Relaxed structures: Imm2 Cu2SnTe3(010) on I-42d AgInS2(101)

4 cells of Cu2SnTe3(010) on 3 of AgInS2(101), with [20-1] along [1-3-1]; the film is strained by +4.9% and +1.3% in the plane and −2.5% along its normal. The learned potential PET-MAD placed the film on the substrate, for up to three pairs of terminations. DFT then relaxed up to 6 Å on each side of the interface, with the rest of the substrate held and the rest of the film rigid, and the same atoms of each slab alone.

The interface (30 Ag, 16 Cu, 30 In, 60 S, 8 Sn and 24 Te atoms), relaxed in r2SCAN+rVV10:
168
Lattice="8.8153 6.3365 0 -8.8153 6.3365 0 0 0 51.2" pbc="T T F"
S -6.958 7.356 6.868
S -1.082 7.356 6.868
S 4.795 7.356 6.868
Ag -2.833 5.902 7.483
Ag 3.044 5.902 7.483
Ag 0.106 12.238 7.483
Ag 0.291 2.361 8.221
Ag -2.648 8.698 8.221
Ag 3.229 8.698 8.221
S -4.55 4.72 8.599
S 1.327 4.72 8.599
S -1.611 11.057 8.599
In -5.962 6.768 9.007
In -0.085 6.768 9.007
In 5.792 6.768 9.007
S -1.586 2.314 9.81
S -4.524 8.65 9.81
S 1.353 8.65 9.81
In -2.938 4.29 10.455
In 2.939 4.29 10.455
In 0.001 10.626 10.455
S -7.326 6.169 11.019
S -1.449 6.169 11.019
S 4.428 6.169 11.019
Ag 0 1.772 11.736
Ag -2.938 8.108 11.736
Ag 2.938 8.108 11.736
S -4.348 3.697 12.387
S 1.529 3.696 12.387
S -1.409 10.033 12.387
Ag -5.877 5.621 13.038
Ag 0 5.621 13.038
Ag 5.877 5.621 13.038
S -1.469 1.238 13.742
S -4.408 7.574 13.742
S 1.469 7.574 13.742
In -2.938 3.134 14.339
In 2.938 3.134 14.339
In 0 9.471 14.339
S -1.529 5.059 14.99
S 4.348 5.059 14.99
S 1.409 11.396 14.99
In 0 0.647 15.641
In -2.938 6.984 15.641
In 2.938 6.984 15.641
S 1.469 2.544 16.239
S -1.469 8.881 16.239
S 4.408 8.881 16.239
Ag -5.877 4.497 16.943
Ag 0 4.497 16.943
Ag 5.877 4.497 16.943
S -4.348 6.422 17.594
S 1.529 6.422 17.594
S 7.406 6.422 17.594
Ag -5.877 8.347 18.245
Ag 0 8.347 18.245
Ag 5.877 8.347 18.245
S -1.469 3.963 18.949
S 4.408 3.963 18.949
S 1.469 10.299 18.949
In -2.938 5.86 19.546
In 2.938 5.86 19.546
In 0 12.196 19.546
S 1.409 1.448 20.197
S -1.529 7.785 20.197
S 4.348 7.785 20.197
In 0 3.373 20.848
In -2.938 9.709 20.848
In 2.938 9.709 20.848
S -4.408 5.27 21.446
S 1.469 5.27 21.446
S -1.469 11.606 21.446
Ag -5.877 7.222 22.15
Ag 0 7.222 22.15
Ag 5.877 7.222 22.15
S -1.409 2.811 22.8
S -4.348 9.147 22.8
S 1.529 9.147 22.8
Ag -2.938 4.735 23.451
Ag 2.938 4.735 23.451
Ag 0 11.072 23.451
S -7.346 6.688 24.156
S -1.469 6.688 24.156
S 4.408 6.688 24.156
In 0 2.248 24.753
In -2.938 8.585 24.753
In 2.938 8.585 24.753
S -4.468 4.173 25.404
S 1.409 4.173 25.404
S -1.529 10.51 25.404
In -5.877 6.098 26.055
In 0 6.098 26.055
In 5.877 6.098 26.055
S -1.518 1.715 26.631
S -4.416 8 26.653
S 1.466 7.998 26.655
Ag 2.794 3.487 27.428
Ag -0.038 9.915 27.384
Ag -3.231 3.464 27.526
S -1.428 5.362 27.936
S 4.365 5.513 27.922
S -7.269 5.474 27.996
Ag 0.303 1.298 28.372
Ag -2.826 7.336 28.559
Ag 3.027 7.527 28.645
S -1.591 9.428 29.307
S 1.492 3.196 29.578
S 4.319 9.458 29.686
In 5.88 5.12 29.825
In 0.026 5.181 29.922
In -6.053 5.049 30.125
S 7.439 6.955 30.214
S -4.585 7.044 30.427
S 1.34 7.122 30.544
In -2.586 2.517 31.164
In -0.154 8.984 31.269
In 3.094 2.773 31.419
Cu -2.929 6.144 31.481
S -1.442 4.613 31.868
S 4.693 4.566 31.916
S 1.157 10.971 31.958
Te -1.784 7.827 33.355
Cu -8.466 6.191 33.455
Te 2.611 7.704 33.504
Cu 4.582 6.091 33.602
Te 6.828 7.422 33.616
Te -6.322 7.63 33.718
Cu 0.372 6.699 34.042
Te -4.095 4.809 35.599
Te 0.229 4.817 35.714
Sn -1.866 9.374 35.743
Te 0.361 11.173 35.721
Sn -1.984 2.916 35.766
Te 4.669 4.823 35.807
Sn 2.577 9.263 35.764
Sn 2.447 3.021 35.873
Cu -4.1 6.211 37.805
Cu -8.517 6.271 37.887
Cu 0.263 6.278 37.873
Cu 4.688 6.317 37.928
Te -6.304 7.623 38.037
Te 6.912 7.646 38.035
Te -1.927 7.667 37.969
Te 2.473 7.661 38.039
Te -4.118 4.486 39.746
Te 0.289 4.486 39.746
Te 4.697 4.486 39.746
Te 0.289 10.822 39.746
Cu -1.914 3.103 39.884
Cu 2.493 3.103 39.884
Cu -1.914 9.439 39.884
Cu 2.493 9.439 39.884
Te -1.92 1.604 42.023
Sn -4.125 6.098 42.027
Sn 0.283 6.098 42.027
Sn 4.691 6.098 42.027
Te -6.327 7.941 42.023
Te -1.92 7.941 42.023
Te 2.488 7.941 42.023
Sn 0.283 12.434 42.027
Cu -1.923 3.575 43.606
Cu 2.485 3.575 43.606
Cu -1.923 9.912 43.606
Cu 2.485 9.912 43.606
Te -4.128 4.59 44.322
Te 0.28 4.59 44.322
Te 4.688 4.59 44.322
Te 0.28 10.927 44.322

The strained slab of Imm2 Cu2SnTe3(010) alone (16 Cu, 8 Sn and 24 Te atoms), relaxed in r2SCAN+rVV10:
48
Lattice="8.8153 6.3365 0 -8.8153 6.3365 0 0 0 24" pbc="T T F"
Te -1.913 1.413 6.584
Te -6.321 7.75 6.584
Te -1.913 7.749 6.584
Te 2.495 7.749 6.584
Cu 0.291 0.42 7.282
Cu -4.117 6.756 7.282
Cu 0.291 6.756 7.282
Cu 4.699 6.756 7.282
Te -4.117 4.782 8.845
Te 0.29 4.782 8.845
Te 4.698 4.782 8.845
Te 0.29 11.119 8.845
Sn -1.913 2.928 8.881
Sn 2.494 2.928 8.881
Sn -1.913 9.264 8.881
Sn 2.494 9.264 8.881
Cu -8.526 6.263 10.995
Cu -4.119 6.263 10.995
Cu 0.289 6.263 10.995
Cu 4.696 6.263 10.995
Te -6.323 7.641 11.15
Te -1.915 7.641 11.15
Te 2.493 7.64 11.15
Te 6.9 7.641 11.15
Te -4.121 4.482 12.872
Te 0.287 4.482 12.872
Te 4.695 4.482 12.872
Te 0.287 10.819 12.872
Cu -1.917 3.099 13.01
Cu 2.491 3.099 13.01
Cu -1.917 9.436 13.01
Cu 2.491 9.436 13.01
Te -1.922 1.601 15.149
Te -6.33 7.937 15.149
Te -1.922 7.937 15.149
Te 2.485 7.937 15.149
Sn -4.127 6.094 15.153
Sn 0.281 6.094 15.153
Sn 4.688 6.094 15.153
Sn 0.281 12.431 15.153
Cu -1.925 3.572 16.732
Cu 2.482 3.572 16.732
Cu -1.925 9.908 16.732
Cu 2.482 9.908 16.732
Te -4.13 4.587 17.448
Te 0.277 4.587 17.448
Te 4.685 4.587 17.448
Te 0.277 10.923 17.448

The interface (30 Ag, 16 Cu, 30 In, 60 S, 8 Sn and 24 Te atoms), relaxed in r2SCAN+rVV10:
168
Lattice="8.8153 6.3365 0 -8.8153 6.3365 0 0 0 50.4" pbc="T T F"
S -4.534 4.84 6.555
S 1.343 4.84 6.555
S -1.595 11.176 6.555
S -1.465 2.443 7.46
S -4.404 8.779 7.46
S 1.473 8.779 7.46
In -5.5 6.646 7.758
In 0.377 6.646 7.758
In 6.254 6.646 7.758
In -2.928 4.234 8.273
In 2.949 4.234 8.273
In 0.01 10.57 8.273
S -7.504 6.24 9.068
S -1.627 6.24 9.068
S 4.25 6.24 9.068
Ag -0.201 1.953 9.578
Ag -3.14 8.29 9.578
Ag 2.737 8.29 9.578
S -4.314 3.68 10.289
S 1.563 3.679 10.289
S -1.376 10.016 10.289
Ag -5.857 5.591 10.908
Ag 0.02 5.591 10.908
Ag 5.897 5.591 10.908
S -1.469 1.238 11.66
S -4.408 7.574 11.66
S 1.469 7.574 11.66
In -2.938 3.134 12.258
In 2.938 3.134 12.258
In 0 9.471 12.258
S -1.529 5.059 12.908
S 4.348 5.059 12.908
S 1.409 11.396 12.908
In 0 0.647 13.559
In -2.938 6.984 13.559
In 2.938 6.984 13.559
S 1.469 2.544 14.157
S -1.469 8.881 14.157
S 4.408 8.881 14.157
Ag -5.877 4.497 14.861
Ag 0 4.497 14.861
Ag 5.877 4.497 14.861
S -4.348 6.422 15.512
S 1.529 6.422 15.512
S 7.406 6.422 15.512
Ag -5.877 8.347 16.163
Ag 0 8.347 16.163
Ag 5.877 8.347 16.163
S -1.469 3.963 16.867
S 4.408 3.963 16.867
S 1.469 10.299 16.867
In -2.938 5.86 17.464
In 2.938 5.86 17.464
In 0 12.196 17.464
S 1.409 1.448 18.115
S -1.529 7.785 18.115
S 4.348 7.785 18.115
In 0 3.373 18.766
In -2.938 9.709 18.766
In 2.938 9.709 18.766
S -4.408 5.27 19.363
S 1.469 5.27 19.363
S -1.469 11.606 19.363
Ag -5.877 7.222 20.068
Ag 0 7.222 20.068
Ag 5.877 7.222 20.068
S -1.409 2.811 20.718
S -4.348 9.147 20.718
S 1.529 9.147 20.718
Ag -2.938 4.735 21.369
Ag 2.938 4.735 21.369
Ag 0 11.072 21.369
S -7.346 6.688 22.073
S -1.469 6.688 22.073
S 4.408 6.688 22.073
In 0 2.248 22.671
In -2.938 8.585 22.671
In 2.938 8.585 22.671
S -4.468 4.173 23.322
S 1.409 4.173 23.322
S -1.529 10.51 23.322
In -5.877 6.098 23.973
In 0 6.098 23.973
In 5.877 6.098 23.973
S -1.469 1.659 24.57
S -4.408 7.995 24.57
S 1.469 7.995 24.57
Ag -2.938 3.611 25.274
Ag 2.938 3.611 25.274
Ag 0 9.948 25.274
S -7.286 5.536 25.925
S -1.409 5.536 25.925
S 4.468 5.536 25.925
Ag 0.081 1.192 26.528
Ag -2.962 7.456 26.603
Ag 2.805 7.368 26.671
S 4.363 9.332 27.236
S 1.506 3.119 27.3
S -1.399 9.349 27.298
In 5.92 4.904 27.802
In -5.899 4.896 27.87
In -0.02 4.955 27.884
S 7.297 6.881 28.408
S -4.524 6.867 28.52
S 1.348 6.86 28.707
In -2.948 2.443 29.13
In 2.972 2.515 29.223
In -0.118 8.763 29.358
S 4.5 4.408 29.738
S -1.67 4.508 29.657
S 1.52 10.608 29.825
Ag 3.205 6.592 30.319
Ag -0.009 12.617 30.268
Ag -2.879 6.716 30.4
S 1.489 1.892 31.06
S 4.886 8.171 31.288
Ag 0.064 3.801 31.359
S -1.516 8.598 31.364
Ag 3.435 10.163 31.37
Ag 6.493 4.667 31.528
Te -4.673 5.958 32.947
Cu 6.083 7.074 32.951
Cu -2.391 7.199 33.025
Te 4.03 5.49 33.141
Cu -6.777 7.381 33.053
Te -0.367 12.389 33.105
Te -0.261 5.772 33.18
Cu 1.967 6.797 33.683
Te -2.579 2.276 35.128
Sn -4.648 4.272 35.215
Te -2.516 8.574 35.225
Te 1.915 8.783 35.19
Sn -0.406 10.535 35.213
Te 1.87 2.205 35.304
Sn -0.316 4.071 35.353
Sn 4.063 4.037 35.454
Cu 1.879 7.208 37.341
Cu 6.284 7.213 37.34
Cu -2.514 7.154 37.402
Te -4.725 5.797 37.544
Te -0.309 5.789 37.544
Cu -6.963 7.109 37.453
Te -0.363 12.106 37.524
Te 4.082 5.825 37.571
Te -2.532 2.618 39.259
Te 1.875 2.618 39.259
Te -2.532 8.954 39.259
Te 1.875 8.954 39.259
Cu -4.736 4.001 39.397
Cu -0.328 4.001 39.397
Cu 4.079 4.001 39.397
Cu -0.328 10.338 39.397
Te -4.741 5.5 41.536
Te -0.334 5.5 41.536
Te 4.074 5.5 41.536
Sn -6.946 7.343 41.54
Sn -2.538 7.343 41.54
Sn 1.869 7.343 41.54
Sn 6.277 7.343 41.54
Te -0.334 11.836 41.536
Cu -4.745 3.529 43.119
Cu -0.337 3.529 43.119
Cu 4.071 3.529 43.119
Cu -0.337 9.865 43.119
Te -2.542 2.513 43.835
Te 1.866 2.513 43.835
Te -2.542 8.85 43.835
Te 1.866 8.85 43.835
